Relaxed structures: Sr0.5Pb0.5Sn0.75Ti0.25O3/PbSn0.75Ti0.25O3 on KNbO3(001)

Each layer is strained to the substrate's lattice, and an alloy is one ordered cell. In a superlattice, the layers' middles were held while the interfaces relaxed.

Bulk PbSn0.75Ti0.25O3, strained in its (001) plane, started from a⁻a⁻c⁻ tilts (PbSn0.75Ti0.25O3), relaxed in r2SCAN:
{"group": "P-1", "cell": {"a": 5.652, "b": 5.652, "c": 8.174, "alpha": 90.14, "beta": 90.33, "gamma": 90.0}, "sites": [["O", "2i", 0.0335, 0.9645, 0.2502], ["O", "2i", 0.1957, 0.3042, 0.0007], ["O", "2i", 0.2429, 0.7303, 0.523], ["O", "2i", 0.2719, 0.2399, 0.4988], ["O", "2i", 0.301, 0.8014, 0.9762], ["O", "2i", 0.4709, 0.5292, 0.2551], ["Pb", "2i", 0.009, 0.5056, 0.2534], ["Pb", "2i", 0.4935, 0.9912, 0.2598], ["Sn", "1a", 0, 0, 0], ["Sn", "1b", 0, 0, 0.5], ["Sn", "1e", 0.5, 0.5, 0], ["Ti", "1h", 0.5, 0.5, 0.5]]}

A superlattice of the two layers (72 O, 17 Pb, 18 Sn, 7 Sr and 6 Ti atoms), relaxed in r2SCAN:
120
Lattice="5.652 0 0 0 5.652 0 0.0863 -0.2379 48.8314" pbc="T T T"
Sn 2.831 2.828 0.008
Sn 0 5.649 0.007
O 3.934 1.101 0.052
O 4.541 3.939 0.195
Pb 2.807 0.041 2.048
O 0.229 0.162 2.049
O 2.646 2.656 2.09
Pb 0.051 2.772 2.144
O 4.142 4.249 3.896
O 4.307 1.508 4.061
Ti 2.833 2.801 4.09
O 1.362 4.082 4.116
Sn 0.013 5.623 4.088
O 1.533 1.346 4.282
Pb 5.618 2.823 6.052
O 3.012 2.946 6.09
O 5.461 5.433 6.129
Pb 2.875 5.567 6.103
O 1.142 1.655 7.981
O 3.953 1.058 8.18
Sn 2.847 2.778 8.174
O 1.74 4.498 8.168
Sn 0.021 5.604 8.174
O 4.551 3.901 8.368
Pb 2.82 -0.009 10.246
O 0.226 0.13 10.22
O 2.686 2.602 10.259
Pb 0.076 2.729 10.298
O 4.157 4.209 12.074
O 4.327 1.466 12.251
Ti 2.857 2.754 12.261
O 1.386 4.043 12.272
Sn 0.031 5.58 12.261
O 1.556 1.299 12.449
Pb 5.638 2.78 14.225
O 3.027 2.907 14.264
O 5.488 5.379 14.303
Pb 2.894 5.517 14.277
O 1.158 1.613 16.165
O 1.766 4.457 16.329
Sn 0.043 5.555 16.348
O 3.977 1.013 16.367
Sn 2.867 2.734 16.352
O 4.579 3.849 16.542
Pb 2.843 -0.045 18.425
O 0.264 0.072 18.395
O 2.682 2.57 18.431
Pb 0.111 2.67 18.459
O 4.177 4.165 20.264
O 4.329 1.399 20.398
Sn 0.051 5.534 20.435
Ti 2.893 2.722 20.46
O 1.44 4.027 20.509
O 1.579 1.249 20.652
Sr 2.879 -0.109 22.414
Pb 5.674 2.736 22.395
O 3.084 2.792 22.42
O 5.48 5.378 22.464
O 1.212 1.534 24.262
O 1.77 4.395 24.408
Sn 2.882 2.687 24.505
Sn 0.063 5.509 24.499
O 4.007 0.985 24.583
O 4.552 3.845 24.749
O 0.319 -0.018 26.534
Pb 0.099 2.616 26.585
O 2.645 2.618 26.58
Sr 2.904 5.454 26.58
O 4.274 4.047 28.333
O 4.219 1.243 28.43
Ti 2.897 2.671 28.56
Sn 0.062 5.498 28.559
O 1.562 4.103 28.686
O 1.501 1.3 28.785
Sr 2.875 -0.101 30.528
O 3.149 2.7 30.538
Pb 5.702 2.724 30.526
O 5.436 5.385 30.583
O 1.234 1.487 32.358
O 1.761 4.344 32.462
Sn 2.894 2.653 32.615
Sn 0.068 5.479 32.615
O 4.027 0.963 32.768
O 4.553 3.82 32.872
O 0.359 -0.091 34.647
Pb 0.085 2.582 34.699
O 2.632 2.623 34.692
Sr 2.912 5.399 34.696
O 4.305 3.99 36.442
O 4.208 1.188 36.515
Ti 2.899 2.637 36.669
Sn 0.073 5.463 36.669
O 1.589 4.086 36.823
O 1.492 1.284 36.896
Sr 2.885 -0.124 38.642
O 3.165 2.652 38.646
Pb 5.712 2.692 38.639
O 5.438 5.366 38.691
O 1.238 1.464 40.475
O 1.776 4.319 40.592
Sn 2.908 2.623 40.722
Sn 0.075 5.45 40.722
O 4.029 0.924 40.858
O 4.573 3.781 40.974
O 0.343 -0.09 42.753
Pb 0.109 2.555 42.814
O 2.667 2.557 42.798
Sr 2.916 5.397 42.808
O 4.245 4.029 44.569
O 4.289 1.223 44.675
Ti 2.898 2.601 44.774
Sn 0.085 5.428 44.776
O 1.528 3.979 44.879
O 1.58 1.173 44.984
Sr 2.903 -0.207 46.736
O 3.133 2.675 46.762
Pb 5.678 2.651 46.758
O 5.508 5.279 46.803
O 1.239 1.434 48.6
O 1.806 4.301 48.773
